Relaxed structures: I41/amd YSi2(101) on P21/c ZrO2(110)

4 cells of YSi2(101) on 3 of ZrO2(110), with [1-3-1] along [1-1-1]; the film is strained by +1.2% and −4.0% in the plane and +2.0% along its normal. The learned potential PET-MAD placed the film on the substrate, for up to three pairs of terminations. DFT then relaxed up to 6 Å on each side of the interface, with the rest of the substrate held and the rest of the film rigid, and the same atoms of each slab alone.

The interface (120 O, 64 Si, 32 Y and 60 Zr atoms), relaxed in r2SCAN+rVV10:
276
Lattice="-6.1488 7.2795 0 -9.8057 -7.2795 0 0 0 48" pbc="T T F"
O -12.343 -3.106 7.34
O -7.025 -3.106 7.34
O -7.856 4.173 7.34
O -9.544 -3.01 7.395
O -4.226 -3.01 7.395
O -5.057 4.269 7.395
O -12.041 -0.114 7.47
O -6.723 -0.114 7.47
O -1.405 -0.114 7.47
Zr -8.371 -4.694 7.713
O -14.65 0.494 7.676
O -9.332 0.494 7.676
O -4.014 0.494 7.676
Zr -9.202 2.585 7.713
Zr -3.884 2.585 7.713
Zr -13.586 -1.353 7.84
Zr -8.268 -1.353 7.84
Zr -2.95 -1.353 7.84
O -10.048 -5.013 8.835
O -10.879 2.266 8.835
O -5.561 2.266 8.835
Zr -11.02 -3.194 8.967
Zr -5.702 -3.194 8.967
Zr -6.532 4.085 8.967
Zr -11.015 0.221 9.121
Zr -5.697 0.221 9.121
Zr -0.379 0.221 9.121
O -7.371 -4.572 9.364
O -9.749 -1.462 9.431
O -4.431 -1.462 9.431
O -8.201 2.708 9.364
O -2.883 2.708 9.364
O -5.261 5.817 9.431
O -12.429 -1.558 9.546
O -7.111 -1.558 9.546
O -7.942 5.721 9.546
O -12.216 0.65 10.894
O -6.898 0.65 10.894
O -1.58 0.65 10.894
O -14.869 0.74 10.975
O -9.55 0.74 10.975
O -4.232 0.74 10.975
O -11.027 -3.635 11.064
O -5.709 -3.635 11.064
O -6.539 3.644 11.064
Zr -13.681 -1.026 11.205
Zr -8.362 -1.026 11.205
Zr -3.044 -1.026 11.205
Zr -7.435 -4.879 11.409
Zr -8.265 2.401 11.409
Zr -2.947 2.401 11.409
O -8.368 -3.064 11.649
O -9.199 4.216 11.649
O -3.881 4.216 11.649
O -10.111 -1.313 12.378
O -4.793 -1.313 12.378
O -5.623 5.966 12.378
Zr -10.165 -6.768 12.686
Zr -10.995 0.512 12.686
Zr -5.677 0.512 12.686
Zr -10.11 -3.315 12.879
Zr -4.792 -3.315 12.879
Zr -5.623 3.964 12.879
O -12.77 -0.688 12.985
O -7.452 -0.688 12.985
O -2.134 -0.688 12.985
O -8.878 -5.094 13.094
O -11.537 -5.04 13.147
O -12.368 2.24 13.147
O -9.709 2.185 13.094
O -7.05 2.24 13.147
O -4.391 2.185 13.094
O -11.397 -2.86 14.54
O -6.078 -2.86 14.54
O -6.909 4.419 14.54
O -8.738 -2.806 14.593
O -9.568 4.474 14.593
O -4.25 4.474 14.593
O -10.995 0.068 14.702
O -5.676 0.068 14.702
O -0.358 0.068 14.702
Zr -7.506 -4.585 14.808
Zr -8.336 2.695 14.808
Zr -3.018 2.695 14.808
Zr -12.769 -1.132 15.001
Zr -7.451 -1.132 15.001
Zr -2.133 -1.132 15.001
O -13.654 0.693 15.309
O -8.335 0.693 15.309
O -3.017 0.693 15.309
O -9.28 -4.85 16.016
O -10.111 2.43 16.016
O -4.793 2.43 16.016
Zr -10.165 -3.025 16.325
Zr -4.847 -3.024 16.325
Zr -5.677 4.255 16.325
Zr -9.28 -6.851 16.517
Zr -10.11 0.428 16.517
Zr -4.792 0.428 16.517
O -11.939 -4.224 16.624
O -6.621 -4.224 16.624
O -7.452 3.055 16.624
O -14.196 -1.351 16.732
O -8.878 -1.351 16.732
O -3.56 -1.351 16.732
O -11.537 -1.296 16.785
O -6.219 -1.296 16.785
O -7.05 5.983 16.785
O -14.056 0.938 18.232
O -11.397 0.883 18.178
O -8.738 0.938 18.232
O -6.079 0.883 18.178
O -3.419 0.938 18.232
O -0.76 0.883 18.178
O -10.164 -3.469 18.34
O -4.846 -3.469 18.34
O -5.676 3.811 18.34
Zr -12.824 -0.842 18.446
Zr -7.506 -0.842 18.446
Zr -2.187 -0.842 18.446
Zr -11.939 -4.669 18.639
Zr -6.62 -4.669 18.639
Zr -7.451 2.611 18.639
O -12.823 -2.844 18.948
O -7.505 -2.844 18.948
O -8.335 4.436 18.948
O -14.61 -1.111 19.638
O -9.303 -1.108 19.647
O -3.969 -1.113 19.647
Zr -9.345 -6.563 19.949
Zr -10.181 0.724 19.949
Zr -4.871 0.704 19.943
Zr -10.102 4.165 20.145
Zr -4.798 4.173 20.14
Zr -9.274 -3.102 20.156
O -11.963 -0.453 20.281
O -6.636 -0.484 20.283
O -1.291 -0.486 20.267
O -8.034 -4.878 20.38
O -10.707 -4.818 20.406
O -8.868 2.388 20.368
O -3.566 2.393 20.352
O -11.554 2.472 20.431
O -6.232 2.456 20.419
O -10.574 -2.673 21.848
O -5.217 -2.664 21.831
O -13.229 -2.591 21.818
O -6.078 4.607 21.83
O -8.709 4.677 21.834
O -7.907 -2.579 21.851
O -4.865 0.348 21.941
Zr -12.032 -4.372 22.025
O -15.466 0.349 21.953
O -10.183 0.36 21.957
Zr -6.729 -4.34 22.093
Zr -7.51 2.891 22.088
Zr -11.911 -0.906 22.344
Zr -7.385 6.357 22.343
Zr -6.596 -0.925 22.385
O -7.508 0.916 22.644
O -2.166 0.925 22.562
O -12.777 0.993 22.698
O -8.55 -4.623 23.249
O -3.991 2.62 23.237
O -9.295 2.659 23.244
Zr -3.959 -2.732 23.519
Zr -4.784 4.542 23.521
Zr -9.377 -2.746 23.602
Zr -14.545 0.566 23.747
Zr -9.281 0.562 23.734
Zr -3.898 0.567 23.679
O -8.091 -1.16 23.944
O -2.711 -1.152 23.878
O -13.351 -1.129 23.876
O -6.487 3.207 23.948
O -11.363 -3.902 23.953
O -5.928 -3.675 24.016
O -10.625 -1.03 23.971
O -5.237 -1.018 23.974
O -6.078 6.231 23.983
Si -11.901 -4.639 25.402
Si -6.241 2.538 25.503
Si -6.012 -3.807 25.698
Si -10.107 2.269 26.092
Si -7.954 -5.048 26.181
Si -4.173 3.616 26.304
Si -9.902 -3.69 26.399
Si -8.181 3.592 26.456
Si -6.056 -1.593 26.794
Si -10.03 -1.439 26.934
Si -2.089 -1.396 26.874
Si -14.029 -1.408 26.954
Y -4.143 0.7 27.538
Y -8.074 0.654 27.613
Y -9.868 -6.616 27.652
Y -12.054 0.666 27.716
Y -12.008 -3.144 28.592
Y -10.134 4.045 28.618
Y -6.181 4.12 28.623
Y -8.028 -3.229 28.658
Si -6.023 -1.105 29.084
Si -14.025 -1.003 29.249
Si -10.02 -1.011 29.248
Si -2.072 -1.016 29.213
Si -6.106 1.17 29.727
Si -2.161 1.271 29.716
Si -14.101 1.237 29.893
Si -10.074 1.238 29.86
Si -9.964 -4.93 30.177
Si -8.063 2.35 30.181
Si -12.086 2.374 30.158
Si -4.157 2.359 30.159
Si -10.016 -2.699 30.839
Si -6.022 -2.659 30.838
Si -8.213 4.599 30.828
Si -4.208 4.585 30.841
Y -12.068 -0.402 31.469
Y -8.08 -0.402 31.469
Y -4.091 -0.402 31.469
Y -6.251 6.877 31.469
Y -11.988 -4.288 32.431
Y -7.999 -4.288 32.431
Y -10.159 2.992 32.431
Y -6.171 2.992 32.431
Si -14.038 -2.026 33.073
Si -10.049 -2.026 33.073
Si -6.061 -2.026 33.073
Si -8.221 5.253 33.073
Si -14.09 0.226 33.72
Si -10.101 0.226 33.72
Si -6.113 0.226 33.72
Si -2.124 0.226 33.72
Si -9.944 -5.912 34.073
Si -12.104 1.367 34.073
Si -8.116 1.367 34.073
Si -4.127 1.367 34.073
Si -9.995 -3.659 34.716
Si -6.006 -3.659 34.716
Si -8.167 3.621 34.716
Si -4.178 3.621 34.716
Y -12.046 -1.397 35.361
Y -8.057 -1.397 35.361
Y -4.068 -1.397 35.361
Y -6.228 5.882 35.361
Y -7.982 -5.328 36.29
Y -10.142 1.952 36.29
Y -6.153 1.952 36.29
Y -2.165 1.952 36.29
Si -10.027 -3.05 36.941
Si -6.038 -3.05 36.941
Si -8.199 4.229 36.941
Si -4.21 4.229 36.941
Si -14.08 -0.831 37.631
Si -10.091 -0.831 37.631
Si -6.102 -0.831 37.631
Si -2.114 -0.831 37.631
Si -9.936 -6.967 37.934
Si -12.096 0.313 37.934
Si -8.107 0.313 37.934
Si -4.119 0.313 37.934
Si -9.993 -4.713 38.547
Si -12.153 2.567 38.547
Si -8.165 2.567 38.547
Si -4.176 2.567 38.547
Y -12.023 -2.557 39.179
Y -8.034 -2.557 39.179
Y -4.046 -2.557 39.179
Y -6.206 4.722 39.179
Y -14.129 1.071 40.042
Y -10.14 1.071 40.042
Y -6.152 1.071 40.042
Y -2.163 1.071 40.042
Si -9.999 -4.147 40.781
Si -6.01 -4.147 40.781
Si -8.17 3.132 40.781
Si -4.182 3.132 40.781

The strained slab of I41/amd YSi2(101) alone (64 Si and 32 Y atoms), relaxed in r2SCAN+rVV10:
96
Lattice="-6.1488 7.2795 0 -9.8057 -7.2795 0 0 0 28" pbc="T T F"
Si -8.042 -4.82 6.604
Si -10.202 2.459 6.604
Si -6.213 2.459 6.604
Si -2.225 2.459 6.604
Si -10.047 -3.619 6.94
Si -6.059 -3.618 6.94
Si -8.219 3.661 6.94
Si -4.23 3.661 6.94
Si -14.094 -1.364 7.523
Si -10.106 -1.364 7.523
Si -6.117 -1.364 7.523
Si -2.128 -1.364 7.523
Y -9.965 -6.51 8.235
Y -12.125 0.77 8.235
Y -8.137 0.77 8.235
Y -4.148 0.77 8.235
Y -12.05 -3.095 9.235
Y -8.061 -3.095 9.235
Y -10.221 4.185 9.235
Y -6.233 4.185 9.235
Si -14.073 -0.936 9.825
Si -10.084 -0.936 9.825
Si -6.095 -0.936 9.825
Si -2.107 -0.936 9.825
Si -14.148 1.311 10.438
Si -10.159 1.311 10.438
Si -6.17 1.311 10.438
Si -2.182 1.311 10.438
Si -9.993 -4.837 10.78
Si -12.153 2.442 10.78
Si -8.164 2.442 10.781
Si -4.176 2.442 10.78
Si -10.077 -2.601 11.446
Si -6.088 -2.601 11.446
Si -8.248 4.679 11.446
Si -4.26 4.679 11.446
Y -12.117 -0.35 12.084
Y -8.128 -0.35 12.084
Y -4.139 -0.35 12.084
Y -6.3 6.929 12.084
Y -12.036 -4.236 13.046
Y -8.048 -4.236 13.046
Y -10.208 3.044 13.046
Y -6.219 3.044 13.046
Si -14.086 -1.974 13.688
Si -10.098 -1.974 13.688
Si -6.109 -1.974 13.688
Si -8.269 5.305 13.688
Si -14.138 0.279 14.335
Si -10.15 0.279 14.335
Si -6.161 0.279 14.335
Si -2.172 0.279 14.335
Si -9.992 -5.86 14.687
Si -12.153 1.419 14.687
Si -8.164 1.419 14.687
Si -4.175 1.419 14.687
Si -10.043 -3.607 15.331
Si -6.055 -3.607 15.331
Si -8.215 3.673 15.331
Si -4.226 3.673 15.331
Y -12.094 -1.345 15.976
Y -8.105 -1.345 15.976
Y -4.117 -1.345 15.976
Y -6.277 5.934 15.976
Y -8.03 -5.276 16.904
Y -10.19 2.004 16.904
Y -6.202 2.004 16.904
Y -2.213 2.004 16.904
Si -10.075 -2.998 17.555
Si -6.087 -2.998 17.555
Si -8.247 4.281 17.555
Si -4.258 4.281 17.555
Si -14.128 -0.779 18.245
Si -10.14 -0.779 18.245
Si -6.151 -0.779 18.245
Si -2.162 -0.779 18.245
Si -9.984 -6.915 18.549
Si -12.145 0.365 18.549
Si -8.156 0.365 18.549
Si -4.167 0.365 18.549
Si -10.041 -4.661 19.161
Si -12.202 2.619 19.161
Si -8.213 2.619 19.161
Si -4.224 2.619 19.161
Y -12.071 -2.505 19.793
Y -8.083 -2.505 19.793
Y -4.094 -2.505 19.793
Y -6.254 4.774 19.793
Y -14.177 1.123 20.657
Y -10.189 1.123 20.657
Y -6.2 1.123 20.657
Y -2.212 1.123 20.657
Si -10.047 -4.095 21.395
Si -6.058 -4.095 21.395
Si -8.219 3.184 21.395
Si -4.23 3.184 21.395
